Relaxed surfaces of MnNi2Mg2 (I4/mmm)

Miller indices refer to the conventional cell with roughly a = 3.0 Å, c = 16.9 Å. A slab's termination, or an adsorbate's site, needn't be the most stable one. Unless it was free, the lattice is the bulk crystal's, which may come from another functional.

A (001) slab (4 Mg, 2 Mn and 4 Ni atoms), relaxed in RPBE:
10
Lattice="3.0081 0 0 0 3.0081 0 0 0 29.0105" pbc="T T F"
Mg 0 0 7.214
Ni 1.504 1.504 8.805
Mn 0 0 10.205
Ni 1.504 1.504 11.569
Mg 0 0 13.238
Mg 1.504 1.504 15.773
Ni 0 0 17.441
Mn 1.504 1.504 18.805
Ni 0 0 20.206
Mg 1.504 1.504 21.796

A (001) slab with H added as an adsorbate (1 H, 16 Mg, 8 Mn and 16 Ni atoms, net moment 0.2 μB), relaxed in RPBE with the first 28 atoms held:
41
Lattice="6.0161 0 0 0 6.0161 0 0 0 29.0105" pbc="T T F"
Mg 0 0 5.964
Mg 3.008 0 5.964
Mg 0 3.008 5.964
Mg 3.008 3.008 5.964
Ni 1.504 1.504 7.555
Ni 4.512 1.504 7.555
Ni 1.504 4.512 7.555
Ni 4.512 4.512 7.555
Mn 0 0 8.955
Mn 3.008 0 8.955
Mn 0 3.008 8.955
Mn 3.008 3.008 8.955
Ni 1.504 1.504 10.319
Ni 4.512 1.504 10.319
Ni 1.504 4.512 10.319
Ni 4.512 4.512 10.319
Mg 0 0 11.988
Mg 3.008 0 11.988
Mg 0 3.008 11.988
Mg 3.008 3.008 11.988
Mg 1.504 1.504 14.523
Mg 4.512 1.504 14.523
Mg 1.504 4.512 14.523
Mg 4.512 4.512 14.523
Ni 0 0 16.191
Ni 3.008 0 16.191
Ni 0 3.008 16.191
Ni 3.008 3.008 16.191
Mn 1.498 1.51 17.551
Mn 4.518 1.51 17.551
Mn 1.498 4.506 17.551
Mn 4.518 4.506 17.551
Ni 0 0 18.945
Ni 3.008 0 18.921
Ni 3.008 3.008 18.945
Ni 0 3.008 19.059
Mg 1.536 1.472 20.528
Mg 4.48 1.472 20.528
Mg 1.536 4.544 20.528
Mg 4.48 4.544 20.528
H 0 3.008 20.717

A (001) slab with CO added as an adsorbate (1 C, 16 Mg, 8 Mn, 16 Ni and 1 O atoms, net moment 0.1 μB), relaxed in RPBE with the first 28 atoms held:
42
Lattice="6.0161 0 0 0 6.0161 0 0 0 29.0105" pbc="T T F"
Mg 0 0 5.964
Mg 3.008 0 5.964
Mg 0 3.008 5.964
Mg 3.008 3.008 5.964
Ni 1.504 1.504 7.555
Ni 4.512 1.504 7.555
Ni 1.504 4.512 7.555
Ni 4.512 4.512 7.555
Mn 0 0 8.955
Mn 3.008 0 8.955
Mn 0 3.008 8.955
Mn 3.008 3.008 8.955
Ni 1.504 1.504 10.319
Ni 4.512 1.504 10.319
Ni 1.504 4.512 10.319
Ni 4.512 4.512 10.319
Mg 0 0 11.988
Mg 3.008 0 11.988
Mg 0 3.008 11.988
Mg 3.008 3.008 11.988
Mg 1.504 1.504 14.523
Mg 4.512 1.504 14.523
Mg 1.504 4.512 14.523
Mg 4.512 4.512 14.523
Ni 0 0 16.191
Ni 3.008 0 16.191
Ni 0 3.008 16.191
Ni 3.008 3.008 16.191
Mn 1.504 1.504 17.559
Mn 4.512 1.504 17.552
Mn 1.504 4.512 17.552
Mn 4.512 4.512 17.558
Ni 3.018 3.018 18.953
Ni 6.006 3.018 18.953
Ni 3.018 6.006 18.953
Ni 6.006 6.006 18.953
Mg 1.504 1.504 20.526
Mg 4.512 1.504 20.533
Mg 1.504 4.512 20.533
Mg 4.512 4.512 20.596
C 4.515 4.5 22.845
O 4.517 4.493 24

A (001) slab with CO added as an adsorbate (1 C, 16 Mg, 8 Mn, 16 Ni and 1 O atoms, net moment 0.4 μB), relaxed in RPBE with the first 28 atoms held:
42
Lattice="6.0161 0 0 0 6.0161 0 0 0 29.0105" pbc="T T F"
Mg 0 0 5.964
Mg 3.008 0 5.964
Mg 0 3.008 5.964
Mg 3.008 3.008 5.964
Ni 1.504 1.504 7.555
Ni 4.512 1.504 7.555
Ni 1.504 4.512 7.555
Ni 4.512 4.512 7.555
Mn 0 0 8.955
Mn 3.008 0 8.955
Mn 0 3.008 8.955
Mn 3.008 3.008 8.955
Ni 1.504 1.504 10.319
Ni 4.512 1.504 10.319
Ni 1.504 4.512 10.319
Ni 4.512 4.512 10.319
Mg 0 0 11.988
Mg 3.008 0 11.988
Mg 0 3.008 11.988
Mg 3.008 3.008 11.988
Mg 1.504 1.504 14.523
Mg 4.512 1.504 14.523
Mg 1.504 4.512 14.523
Mg 4.512 4.512 14.523
Ni 0 0 16.191
Ni 3.008 0 16.191
Ni 0 3.008 16.191
Ni 3.008 3.008 16.191
Mn 1.498 1.494 17.555
Mn 4.518 1.494 17.555
Mn 1.498 4.523 17.559
Mn 4.518 4.523 17.559
Ni 3.008 0.022 18.945
Ni 0 2.989 18.873
Ni 3.008 2.994 18.972
Ni 0 0.059 19.077
Mg 1.525 4.459 20.532
Mg 4.491 4.459 20.532
Mg 1.535 1.578 20.595
Mg 4.481 1.578 20.595
C 0 5.953 21.035
O 0 0.951 21.909

A (001) slab (16 Mg, 8 Mn and 16 Ni atoms), relaxed in RPBE with the first 28 atoms held:
40
Lattice="6.0161 0 0 0 6.0161 0 0 0 29.0105" pbc="T T F"
Mg 0 0 5.964
Mg 3.008 0 5.964
Mg 0 3.008 5.964
Mg 3.008 3.008 5.964
Ni 1.504 1.504 7.555
Ni 4.512 1.504 7.555
Ni 1.504 4.512 7.555
Ni 4.512 4.512 7.555
Mn 0 0 8.955
Mn 3.008 0 8.955
Mn 0 3.008 8.955
Mn 3.008 3.008 8.955
Ni 1.504 1.504 10.319
Ni 4.512 1.504 10.319
Ni 1.504 4.512 10.319
Ni 4.512 4.512 10.319
Mg 0 0 11.988
Mg 3.008 0 11.988
Mg 0 3.008 11.988
Mg 3.008 3.008 11.988
Mg 1.504 1.504 14.523
Mg 4.512 1.504 14.523
Mg 1.504 4.512 14.523
Mg 4.512 4.512 14.523
Ni 0 0 16.191
Ni 3.008 0 16.191
Ni 0 3.008 16.191
Ni 3.008 3.008 16.191
Mn 1.504 1.504 17.554
Mn 4.512 1.504 17.554
Mn 1.504 4.512 17.554
Mn 4.512 4.512 17.554
Ni 0 0 18.952
Ni 3.008 0 18.952
Ni 0 3.008 18.952
Ni 3.008 3.008 18.952
Mg 1.504 1.504 20.539
Mg 4.512 1.504 20.539
Mg 1.504 4.512 20.539
Mg 4.512 4.512 20.54
